Relaxed surfaces of TaGe2 (I4/mmm)

Miller indices refer to the conventional cell with roughly a = 3.4 Å, c = 8.6 Å. A slab's termination, or an adsorbate's site, needn't be the most stable one. Unless it was free, the lattice is the bulk crystal's, which may come from another functional.

A (001) slab (4 Ge and 2 Ta atoms), relaxed in r2SCAN:
6
Lattice="3.3785 0 0 0 3.3785 0 0 0 21.8991" pbc="T T F"
Ge 0 0 7.617
Ta 1.689 1.689 8.836
Ge 0 0 10.244
Ge 1.689 1.689 11.655
Ta 0 0 13.063
Ge 1.689 1.689 14.282

A (001) slab with H added as an adsorbate (16 Ge, 1 H and 8 Ta atoms), relaxed in r2SCAN with the first 12 atoms held:
25
Lattice="6.757 0 0 0 6.757 0 0 0 21.8991" pbc="T T F"
Ge 0 0 6.367
Ge 3.378 0 6.367
Ge 0 3.378 6.367
Ge 3.378 3.378 6.367
Ta 1.689 1.689 7.586
Ta 5.068 1.689 7.586
Ta 1.689 5.068 7.586
Ta 5.068 5.068 7.586
Ge 0 0 8.994
Ge 3.378 0 8.994
Ge 0 3.378 8.994
Ge 3.378 3.378 8.994
Ge 1.689 1.689 10.375
Ge 5.068 1.689 10.394
Ge 1.689 5.068 10.394
Ge 5.068 5.068 10.423
Ta 0.021 0.021 11.797
Ta 3.357 0.021 11.797
Ta 0.021 3.357 11.797
Ta 3.357 3.357 11.797
Ge 5.068 1.689 13.018
Ge 1.689 5.068 13.018
Ge 5.068 5.068 13.049
Ge 1.689 1.689 13.196
H 1.689 1.689 14.741

A (001) slab with H added as an adsorbate (16 Ge, 1 H and 8 Ta atoms), relaxed in r2SCAN with the first 12 atoms held:
25
Lattice="6.757 0 0 0 6.757 0 0 0 21.8991" pbc="T T F"
Ge 0 0 6.367
Ge 3.378 0 6.367
Ge 0 3.378 6.367
Ge 3.378 3.378 6.367
Ta 1.689 1.689 7.586
Ta 5.068 1.689 7.586
Ta 1.689 5.068 7.586
Ta 5.068 5.068 7.586
Ge 0 0 8.994
Ge 3.378 0 8.994
Ge 0 3.378 8.994
Ge 3.378 3.378 8.994
Ge 1.678 1.678 10.407
Ge 5.079 1.678 10.407
Ge 1.678 5.079 10.407
Ge 5.079 5.079 10.407
Ta 3.378 3.378 11.712
Ta 0 0 11.894
Ta 3.378 0 11.865
Ta 0 3.378 11.865
Ge 1.715 1.715 13.039
Ge 5.042 1.715 13.039
Ge 1.715 5.042 13.039
Ge 5.042 5.042 13.039
H 0 0 13.693

A (001) slab with Cl added as an adsorbate (1 Cl, 16 Ge and 8 Ta atoms), relaxed in r2SCAN with the first 12 atoms held:
25
Lattice="6.757 0 0 0 6.757 0 0 0 21.8991" pbc="T T F"
Ge 0 0 6.367
Ge 3.378 0 6.367
Ge 0 3.378 6.367
Ge 3.378 3.378 6.367
Ta 1.689 1.689 7.586
Ta 5.068 1.689 7.586
Ta 1.689 5.068 7.586
Ta 5.068 5.068 7.586
Ge 0 0 8.994
Ge 3.378 0 8.994
Ge 0 3.378 8.994
Ge 3.378 3.378 8.994
Ge 1.689 1.689 10.369
Ge 5.068 1.689 10.392
Ge 1.689 5.068 10.392
Ge 5.068 5.068 10.416
Ta 0.017 0.017 11.792
Ta 3.362 0.017 11.792
Ta 0.017 3.362 11.792
Ta 3.362 3.362 11.792
Ge 5.068 1.689 13.019
Ge 1.689 5.068 13.019
Ge 5.068 5.068 13.046
Ge 1.689 1.689 13.15
Cl 1.689 1.689 15.357

A (001) slab with Cl added as an adsorbate (1 Cl, 16 Ge and 8 Ta atoms), relaxed in r2SCAN with the first 12 atoms held:
25
Lattice="6.757 0 0 0 6.757 0 0 0 21.8991" pbc="T T F"
Ge 0 0 6.367
Ge 3.378 0 6.367
Ge 0 3.378 6.367
Ge 3.378 3.378 6.367
Ta 1.689 1.689 7.586
Ta 5.068 1.689 7.586
Ta 1.689 5.068 7.586
Ta 5.068 5.068 7.586
Ge 0 0 8.994
Ge 3.378 0 8.994
Ge 0 3.378 8.994
Ge 3.378 3.378 8.994
Ge 1.701 1.689 10.382
Ge 5.056 1.689 10.382
Ge 1.718 5.068 10.403
Ge 5.039 5.068 10.403
Ta 0 3.389 11.734
Ta 0 6.745 11.734
Ta 3.378 0.032 11.849
Ta 3.378 3.345 11.849
Ge 1.681 5.067 13.036
Ge 5.076 5.067 13.036
Ge 1.568 1.689 13.081
Ge 5.189 1.689 13.081
Cl 0 1.69 15.169
